Relaxed structures: amorphous Ge50Si20Se30

A learned potential made each cell by melting and quenching, and DFT then relaxed it at 0 K.

A cell of the glass, with its volume free (50 Ge, 30 Se and 20 Si atoms), relaxed in r2SCAN+rVV10:
100
Lattice="13.3612 0 0 0 13.3612 0 0 0 13.3612" pbc="T T T"
Ge 1.809 12.97 0.282
Ge 10.217 7.727 0.892
Ge 4.361 10.023 0.94
Si 9.361 11.83 0.902
Si 6.649 9.48 1.19
Si 4.048 12.394 1.224
Ge 7.373 2.121 1.318
Si 11.979 1.52 1.484
Ge 0.627 9.458 1.533
Si 12.809 5.363 1.721
Si 0.809 0.894 1.997
Ge 2.363 2.675 2.127
Ge 11.212 12.702 2.1
Ge 8.84 4.177 2.164
Ge 3.311 6.314 2.182
Ge 12.304 7.672 2.175
Se 6.429 7.557 2.357
Si 2.928 8.803 2.382
Ge 11.288 3.614 2.538
Ge 7.673 11.175 2.503
Se 5.216 4.794 2.635
Ge 8.692 6.77 2.558
Ge 1.465 4.827 2.823
Ge 13.015 11.275 2.979
Ge 5.576 12.445 3.108
Ge 6.286 1.374 3.459
Ge 4.278 2.802 3.61
Se 0.957 13.044 3.917
Se 10.21 0.108 4.119
Ge 11.674 8.079 4.537
Se 3.119 9.503 4.579
Ge 8.445 10.148 4.647
Se 12.25 2.992 4.69
Si 9.28 7.775 4.687
Si 4.618 11.267 4.942
Si 12.075 10.404 4.984
Se 8.625 3.981 5.11
Ge 0.595 4.668 5.122
Ge 7.377 1.914 5.623
Si 10.119 11.646 5.63
Se 3.969 5.805 5.705
Si 3.771 3.553 5.843
Se 3.439 12.976 5.997
Si 6.492 10.386 6.07
Ge 12.886 6.671 6.166
Se 0.505 10.569 6.396
Se 6.207 8.187 6.502
Se 1.681 3.088 6.608
Ge 10.535 3.265 6.618
Ge 8.582 6.264 6.612
Ge 8.769 0.146 6.781
Ge 5.52 2.495 7.099
Se 10.994 5.667 7.333
Se 12.57 0.304 7.365
Si 4.932 0.223 7.642
Ge 6.868 12.186 7.602
Ge 2.972 6.398 7.865
Ge 0.916 7.92 7.911
Se 10.293 10.728 7.887
Si 4.694 8.069 8.245
Ge 12.576 11.409 8.228
Se 3.683 10.116 8.421
Ge 9.302 1.21 8.947
Ge 6.486 3.509 9.113
Si 11.669 1.199 9.244
Se 8.867 3.558 9.169
Se 12.63 3.264 9.476
Ge 1.713 0.723 9.642
Se 3.349 4.686 9.61
Ge 10.892 8.122 9.561
Se 13.114 6.729 9.77
Ge 4.113 0.223 9.871
Se 6.087 7.533 9.95
Se 7.222 11.389 9.9
Si 5.465 5.346 10.232
Ge 4.664 11.209 10.388
Ge 0.478 11.957 10.412
Ge 5.879 1.749 10.697
Se 9.413 6.527 10.683
Ge 7.892 0.308 10.763
Se 11.8 13.148 11.078
Se 2.92 7.433 11.48
Se 11.186 9.817 11.472
Ge 13.006 3.073 11.857
Ge 0.439 7.723 11.944
Ge 1.698 1.536 11.998
Ge 3.386 9.797 12.112
Se 7.468 9.248 12.434
Se 5.951 5.208 12.498
Si 10.592 6.043 12.535
Ge 1.081 10.717 12.605
Ge 10.944 1.99 12.737
Ge 12.948 5.422 12.691
Si 5.546 2.287 13.014
Se 9.407 4.095 13.026
Ge 8.817 0.545 13.094
Si 9.618 9.759 13.097
Se 5.579 13.163 13.079
Ge 3.231 3.044 13.216
Ge 3.611 5.599 13.153

A cell of the glass, with its volume free (50 Ge, 30 Se and 20 Si atoms), relaxed in r2SCAN+rVV10:
100
Lattice="13.5138 0 0 0 13.5138 0 0 0 13.5138" pbc="T T T"
Ge 10.142 5.992 0.157
Ge 2.787 12.942 0.206
Se 9.527 3.525 0.271
Si 4.377 8.079 0.328
Se 0.831 8.507 0.268
Se 3.975 5.857 0.364
Ge 5.206 12.48 0.62
Ge 1.283 5.192 0.689
Ge 6.732 0.938 0.886
Se 10.841 9.922 0.911
Si 1.891 2.81 1.327
Ge 5.908 3.317 1.287
Se 10.761 0.401 1.584
Se 12.355 4.744 1.817
Ge 8.826 6.288 2.285
Ge 7.578 8.425 2.326
Ge 1.434 12.886 2.349
Se 0.322 1.504 2.405
Ge 1.657 8.422 2.505
Ge 4.041 9.086 2.497
Ge 8.537 0.594 2.599
Si 3.83 3.117 2.569
Si 9.465 9.862 2.684
Ge 4.908 11.41 2.777
Ge 7.229 4.606 2.919
Se 1.717 6.03 3.107
Si 5.745 8.144 3.869
Ge 8.892 11.915 3.85
Ge 3.331 12.884 3.875
Si 12.018 4.692 4.039
Ge 13.341 9.047 4.009
Ge 7.954 2.569 4.072
Ge 10.923 8.561 4.072
Si 0.367 11.372 4.067
Ge 3.663 4.911 4.199
Ge 10.24 6.251 4.31
Ge 3.926 1.668 4.476
Ge 6.602 11.571 4.523
Ge 5.873 5.9 4.625
Se 11.46 2.578 4.779
Se 12.36 12.75 4.977
Si 6.074 2.033 5.461
Si 0.172 5.467 5.543
Se 1.871 2.023 5.688
Ge 6.013 9.61 5.744
Se 2.159 11.704 5.709
Ge 9.426 3.159 5.921
Ge 10.388 11.632 5.884
Si 2.161 4.262 5.997
Si 0.392 7.824 6.017
Ge 6.412 13.338 6.151
Ge 10.357 9.225 6.329
Se 2.678 7.798 6.378
Ge 9.267 5.544 6.483
Si 7.096 6.424 6.761
Ge 3.727 9.93 6.81
Ge 7.952 8.753 6.986
Se 6.23 3.283 7.406
Se 12.514 4.615 7.429
Se 4.499 13.05 7.571
Si 12.307 8.522 7.689
Ge 7.934 0.118 8.038
Se 11.824 0.766 7.961
Si 8.344 2.435 7.951
Ge 10.095 12.65 8.093
Se 2.712 4.635 8.22
Se 13.229 10.374 8.688
Se 6.021 6.409 8.818
Ge 9.823 5.858 8.926
Si 0.582 4.446 9.035
Ge 3.735 10.086 9.312
Ge 8.046 9.471 9.353
Ge 6.056 12.899 9.406
Si 11.851 7.029 9.476
Si 9.626 3.555 9.636
Si 11.551 2.116 9.769
Se 2.575 12.102 9.882
Ge 8.016 7.103 10.06
Ge 9.749 11.199 10.068
Se 0.276 2.511 10.203
Ge 5.984 10.575 10.191
Se 2.721 8.175 10.352
Se 0.057 6.024 10.596
Si 11.953 10.385 10.613
Se 5.316 0.968 11
Se 11.306 8.297 11.346
Se 10.86 0.865 11.489
Ge 8.381 3.11 11.702
Ge 7.474 0.86 12.048
Ge 2.031 11.314 12.034
Ge 8.502 12.113 12.076
Se 13.103 11.609 12.209
Se 6.345 4.419 12.327
Ge 7.859 6.509 12.502
Si 2.72 9.05 12.487
Ge 6.458 10.833 12.603
Se 2.525 1.678 12.939
Ge 10.632 12.104 13.349
Ge 11.731 2.236 13.483
Ge 6.69 8.514 13.512

A cell of the glass, with its volume free (50 Ge, 30 Se and 20 Si atoms), relaxed in r2SCAN+rVV10:
100
Lattice="13.5075 0 0 0 13.5075 0 0 0 13.5075" pbc="T T T"
Ge 6.569 7.539 0.373
Se 5.324 11.82 0.439
Ge 12.951 2.954 0.481
Se 13.342 9.202 0.923
Se 2.339 1.873 1.021
Se 7.698 0.454 1.185
Si 8.645 6.672 1.178
Ge 8.594 11.685 1.347
Se 13.191 5.316 1.355
Se 3.218 5.59 1.361
Se 9.97 8.532 1.619
Ge 9.339 2.151 1.719
Ge 3.928 10.097 1.687
Ge 12.929 11.414 1.677
Ge 5.824 3.049 2.345
Si 5.738 8.625 2.3
Ge 10.761 12.121 2.478
Ge 4.037 1.337 2.609
Ge 4.502 12.366 2.642
Si 10.972 0.959 2.944
Se 12.909 2.072 2.888
Ge 7.375 10.275 3.013
Si 4.471 4.862 3.145
Si 8.016 3.386 3.301
Se 0.894 12.134 3.439
Ge 8.195 5.851 3.485
Ge 5.857 6.735 3.8
Se 1.988 8.576 3.942
Se 6.332 12.092 4.168
Se 2.807 1.649 4.628
Ge 10.54 10.941 4.642
Ge 9.881 7.204 4.754
Ge 8.66 9.369 4.887
Si 0.871 10.351 4.861
Si 3.372 3.866 5.03
Si 10.136 1.21 5.106
Se 7.985 2.015 5.158
Se 11.635 4.612 5.166
Se 12.323 9.594 5.511
Se 1.586 5.186 5.71
Si 5.017 7.391 5.93
Ge 2.614 7.34 5.963
Si 11.577 2.615 6.249
Se 0.018 1.487 6.341
Se 4.042 11.611 6.441
Se 10.328 12.747 6.351
Si 9.099 6.537 6.946
Si 1.856 10.853 6.924
Ge 4.456 3.387 7.143
Ge 5.474 9.514 7.089
Ge 7.803 10.191 7.059
Si 10.979 5.248 7.289
Ge 7.904 12.718 7.281
Se 7.654 4.801 7.351
Ge 5.437 5.618 7.51
Ge 6.134 1.578 7.788
Ge 2.014 8.71 8.031
Se 12.72 6.501 8.085
Si 4.513 13.212 8.213
Se 10.764 3.193 8.321
Ge 0.663 12.325 8.365
Ge 8.673 8.353 8.492
Ge 13.124 1.008 8.706
Se 2.343 3.015 8.714
Ge 4.214 8.894 9.063
Ge 2.461 0.56 9.196
Se 10.699 9.556 9.409
Se 8.991 12.952 9.47
Ge 5.234 6.78 9.588
Si 12.047 7.689 9.908
Se 5.857 2.581 10.06
Ge 0.7 8.688 10.138
Ge 7.443 7.477 10.389
Ge 0.429 11.105 10.44
Ge 5.077 12.287 10.398
Ge 2.684 3.854 11.035
Se 8.261 5.311 11.027
Se 0.311 4.279 11.234
Ge 4.627 10.018 11.208
Ge 7.328 12.874 11.188
Ge 3.741 6.067 11.346
Ge 12.009 12.556 11.263
Si 3.364 0.103 11.425
Se 9.744 2.061 11.562
Ge 10.603 10.564 11.805
Ge 7.338 1.776 11.852
Ge 1.894 7.595 12.034
Si 11.596 6.851 12.063
Ge 6.787 9.121 12.059
Ge 1.847 11.906 12.262
Ge 8.303 11.016 12.489
Ge 3.736 2.162 12.593
Si 0.137 6.012 12.758
Ge 9.766 5.498 12.892
Ge 2.84 9.741 12.975
Ge 5.103 5.621 13.31
Si 11.348 8.814 13.305
Ge 5.865 3.207 13.392
Si 10.451 3.232 13.394
Se 13.449 13.012 13.456

A cell of the glass, with its volume free (50 Ge, 30 Se and 20 Si atoms), relaxed in r2SCAN+rVV10:
100
Lattice="13.3983 0 0 0 13.3983 0 0 0 13.3983" pbc="T T T"
Si 11.336 1.234 0.001
Ge 4.369 2.662 0.048
Ge 12.204 5.378 0.324
Se 2.107 3.867 0.639
Ge 10.29 11.049 0.597
Se 10.679 3.441 0.716
Ge 4.722 8.503 0.874
Ge 8.378 9.565 1.192
Se 4.818 12.31 1.216
Ge 12.465 9.964 1.286
Si 10.148 13.269 1.527
Ge 3.518 0.883 1.683
Se 8.116 0.978 1.661
Ge 9.713 7.681 1.835
Ge 1.068 0.394 1.903
Se 6.986 4.924 2.144
Ge 4.193 6.651 2.511
Ge 4.912 10.335 2.569
Si 2.933 4.527 2.65
Si 12.448 5.997 2.696
Ge 0.046 11.72 2.762
Si 11.786 8.267 2.885
Se 2.058 8.046 3.018
Se 0.277 2.303 3.278
Si 8.66 6.121 3.276
Ge 7.252 9.933 3.359
Ge 11.377 12.786 3.528
Ge 3.909 2.441 3.607
Si 8.133 1.836 3.796
Ge 1.185 5.799 3.754
Ge 6.223 3.343 3.854
Ge 10.696 5.044 4.115
Ge 3.239 9.866 4.311
Si 11.996 1.388 4.575
Ge 7.491 7.768 4.573
Si 10.136 2.783 4.669
Ge 5.274 6.806 4.741
Ge 1.277 11.258 4.853
Se 4.935 12.799 4.927
Ge 7.213 0.078 5.128
Ge 11.57 9.105 5.143
Ge 8.265 11.312 5.096
Ge 10.654 11.376 5.373
Si 3.068 1.857 5.846
Se 5.582 4.654 5.783
Ge 4.032 8.415 6.122
Ge 1.515 13.373 6.102
Ge 0.74 5.746 6.161
Si 11.659 5.748 6.258
Si 0.226 9.604 6.312
Ge 12.639 0.625 6.733
Se 9.398 2.888 6.837
Si 8.335 7.931 6.825
Si 10.673 7.765 6.899
Ge 1.719 3.584 6.989
Ge 1.803 7.835 7.002
Si 4.712 0.698 7.122
Ge 7.523 10.205 7.128
Se 6.887 1.295 7.169
Si 5.184 9.973 7.511
Ge 11.17 12.218 7.755
Ge 11.137 4.111 7.903
Ge 13.111 2.634 8.025
Se 7.099 6.469 8.072
Si 4.162 12.029 8.139
Se 1.939 12.386 8.267
Se 12.85 10.313 8.39
Se 8.185 11.977 8.739
Se 3.136 4.334 8.814
Ge 11.075 8.618 9.192
Ge 4.682 2.282 9.292
Se 1.835 7.984 9.442
Se 12.403 6.452 9.849
Si 5.392 9.405 9.759
Se 6.773 3.361 9.897
Ge 10.333 5.155 10.041
Ge 8.283 6.716 10.143
Se 0.233 2.081 10.234
Se 4.518 11.509 10.434
Ge 6.355 13.356 10.36
Si 3.803 7.958 10.656
Ge 7.46 8.943 10.892
Ge 2.05 3.505 10.95
Ge 8.595 11.081 10.961
Se 10.34 1.274 11.344
Se 3.828 1.313 11.41
Se 4.526 5.95 11.499
Se 10.849 11.279 11.635
Ge 0.45 5.503 11.745
Ge 9.522 3.49 11.886
Ge 6.924 5.888 12.103
Ge 13.215 9.348 12.323
Ge 7.01 3.346 12.375
Se 7.386 12.513 12.407
Si 2.937 8.818 12.655
Se 1.878 10.796 12.666
Se 0.125 0.711 13.101
Se 10.517 6.999 13.053
Ge 6.877 8.218 13.159
Se 1.209 7.334 13.257

A cell of the glass, with its volume free (50 Ge, 30 Se and 20 Si atoms), relaxed in r2SCAN+rVV10:
100
Lattice="13.518 0 0 0 13.518 0 0 0 13.518" pbc="T T T"
Ge 11.231 1.125 0.238
Ge 11.917 10.444 0.162
Ge 5.803 13.465 0.32
Ge 7.934 3.949 0.379
Ge 10.303 12.26 0.509
Ge 4.317 4.93 0.565
Se 11.422 5.398 0.579
Ge 9.127 6.14 0.66
Si 1.87 9.31 0.673
Se 0.5 7.494 1.017
Ge 7.474 9.778 1.212
Se 3.044 3.007 1.365
Se 7.859 0.56 1.703
Ge 5.558 8.363 1.865
Ge 12.565 9.028 2.12
Ge 2.165 12.782 2.177
Ge 6.91 2.716 2.254
Ge 4.486 13.435 2.34
Se 11.844 2.034 2.398
Ge 9.238 11.018 2.535
Si 11.564 4.313 2.593
Ge 5.47 5.981 2.6
Si 2.27 10.473 2.631
Si 4.63 2.244 2.835
Se 8.782 6.919 2.988
Ge 10.391 8.854 3.175
Si 4.403 9.869 3.353
Se 5.671 11.78 3.703
Se 13.315 5.263 3.812
Se 3.348 6.535 3.772
Se 1.06 0.445 3.945
Ge 9.747 4.919 4.013
Ge 0.335 10.124 3.975
Ge 7.778 3.579 4.352
Se 10.833 12.463 4.422
Se 4.313 2.593 5.009
Si 3.852 8.37 5.061
Ge 7.87 9.569 5.258
Ge 13.323 12.226 5.255
Se 6.373 5.247 5.41
Ge 3.318 0.314 5.461
Se 10.419 8.814 5.609
Ge 1.641 9.024 5.751
Se 8.399 1.921 5.92
Si 12.524 4.961 5.962
Se 12.14 2.689 6.221
Ge 10.108 5.501 6.358
Ge 10.266 11.228 6.377
Se 7.967 11.646 6.627
Ge 4.612 11.511 6.696
Se 2.085 11.216 6.766
Se 2.787 5.04 6.926
Si 10.015 3.205 6.96
Se 1.83 1.463 7.098
Si 7.793 5.98 7.068
Si 4.928 8.923 7.073
Ge 7.215 8.274 7.314
Si 0.664 5.689 7.507
Ge 1.047 8.02 7.875
Se 5.383 3.167 8.586
Ge 11.446 11.092 8.61
Se 12.098 13.38 8.663
Ge 3.371 8.347 8.814
Si 7.274 4.579 8.944
Si 3.471 4.421 9.042
Si 9.143 3.064 9.144
Se 8.442 0.875 9.172
Si 2.01 1.135 9.279
Se 13.378 4.577 9.34
Se 10.072 7.008 9.302
Ge 13.068 9.316 9.34
Se 4.941 12.002 9.294
Ge 8.402 8.772 9.402
Si 1.615 3.282 10.024
Ge 4.149 6.402 10.177
Si 3.493 10.343 10.16
Ge 0.361 13.196 10.205
Ge 9.678 10.673 10.313
Ge 4.053 0.53 10.495
Ge 1.1 10.832 10.511
Si 6.388 5.775 10.779
Ge 12.073 7.439 10.777
Se 10.559 3.589 10.874
Ge 7.03 8.043 11.307
Si 8.104 0.86 11.412
Ge 5.161 9.674 11.762
Ge 5.875 1.575 11.923
Ge 10.745 9.147 11.981
Ge 8.692 12.138 12.042
Se 1.112 3.099 12.25
Ge 13.375 0.993 12.332
Ge 5.952 4.058 12.442
Se 3.031 6.43 12.411
Se 3.346 12.702 12.409
Ge 9.451 2.418 12.641
Ge 0.636 10.848 12.893
Ge 6.594 11.276 12.994
Ge 8.718 8.343 13.084
Ge 3.965 8.475 13.482
Si 1.326 13.033 13.495

A cell of the glass, with its volume free (50 Ge, 30 Se and 20 Si atoms), relaxed in r2SCAN+rVV10:
100
Lattice="13.4637 0 0 0 13.4637 0 0 0 13.4637" pbc="T T T"
Ge 12.226 0.524 0.176
Si 0.319 2.399 0.26
Ge 12.644 9.127 0.407
Ge 6.3 2.207 0.677
Se 9.498 3.193 1.093
Se 1.124 10.3 1.17
Si 3.869 6.157 1.457
Se 1.547 5.983 1.615
Si 8.638 10.744 1.772
Ge 4.907 3.982 2.001
Si 1.127 3.727 2.054
Si 6.327 10.601 2.159
Ge 11.316 0.147 2.443
Si 6.915 0.83 2.678
Ge 12 8.303 2.708
Ge 8.937 12.905 2.721
Se 1.557 0.042 2.844
Si 10.814 2.503 2.894
Se 5.312 12.587 2.87
Se 8.219 5.707 2.971
Ge 9.758 9.166 3.332
Ge 3.03 3.205 3.425
Ge 4.234 7.53 3.436
Ge 0.26 9.965 3.386
Ge 12.712 3.83 3.499
Si 6.35 4.633 3.792
Ge 13.084 12.413 3.785
Ge 6.059 9.055 3.95
Ge 12.608 6.242 4.121
Ge 8.062 7.647 4.326
Ge 2.169 8.634 4.379
Ge 7.097 2.491 4.564
Ge 2.343 1.265 4.839
Ge 9.533 2.718 4.904
Si 9.038 12.297 5.016
Si 4.87 5.914 5.14
Se 10.307 10.434 5.34
Ge 0.14 2.454 5.396
Ge 2.811 4.783 5.366
Ge 1.205 6.673 5.517
Se 3.325 10.464 5.517
Ge 12.557 0.291 5.74
Se 10.952 6.616 5.798
Ge 10.188 0.631 5.949
Se 7.102 12.531 6.211
Ge 5.597 9.695 6.377
Se 5.653 2.332 6.535
Ge 10.484 4.377 6.484
Ge 7.789 7.148 6.759
Ge 5.296 7.313 7.028
Se 13.461 10.517 7.277
Ge 12.542 3.372 7.472
Si 2.217 10.857 7.51
Se 2.882 3.791 7.553
Se 2.541 13.152 7.608
Ge 8.56 5.02 7.829
Ge 0.055 12.884 7.839
Se 0.82 7.082 7.852
Ge 7.593 10.961 8
Si 9.804 0.596 8.213
Si 6.859 3.407 8.169
Ge 8.896 8.839 8.198
Ge 0.884 4.775 8.394
Se 9.869 11.96 8.989
Ge 11.538 1.908 9.208
Ge 8.083 1.743 9.316
Se 3.067 9.77 9.257
Ge 5.474 6.835 9.469
Se 11.383 6.069 9.684
Se 5.771 4.447 9.894
Ge 6.236 11.607 9.96
Ge 12.975 0.192 10.179
Si 9.333 5.104 10.156
Ge 7.476 8.198 10.156
Ge 3.753 11.997 10.179
Se 1.607 1.575 10.317
Se 11.432 9.513 10.316
Si 7.034 0.211 10.743
Ge 9.8 2.84 10.668
Ge 1.109 3.989 10.783
Se 5.101 1.358 11.016
Se 3.658 7.179 11.068
Si 11.573 7.529 11.399
Si 8.306 6.594 11.646
Ge 7.077 10.079 11.646
Se 3.068 3.948 12.166
Ge 13.385 12.258 12.247
Se 12.73 3.917 12.301
Si 11.497 10.698 12.292
Se 0.123 7.478 12.405
Si 2.278 1.793 12.587
Se 8.297 13.394 12.747
Ge 10.175 1.674 12.8
Ge 9.117 10.913 12.843
Se 3.703 11.542 12.752
Se 6.659 5.989 13.141
Se 9.998 7.247 13.064
Si 4.797 7.385 13.05
Ge 4.373 0.59 13.202
Ge 5.411 9.826 13.452
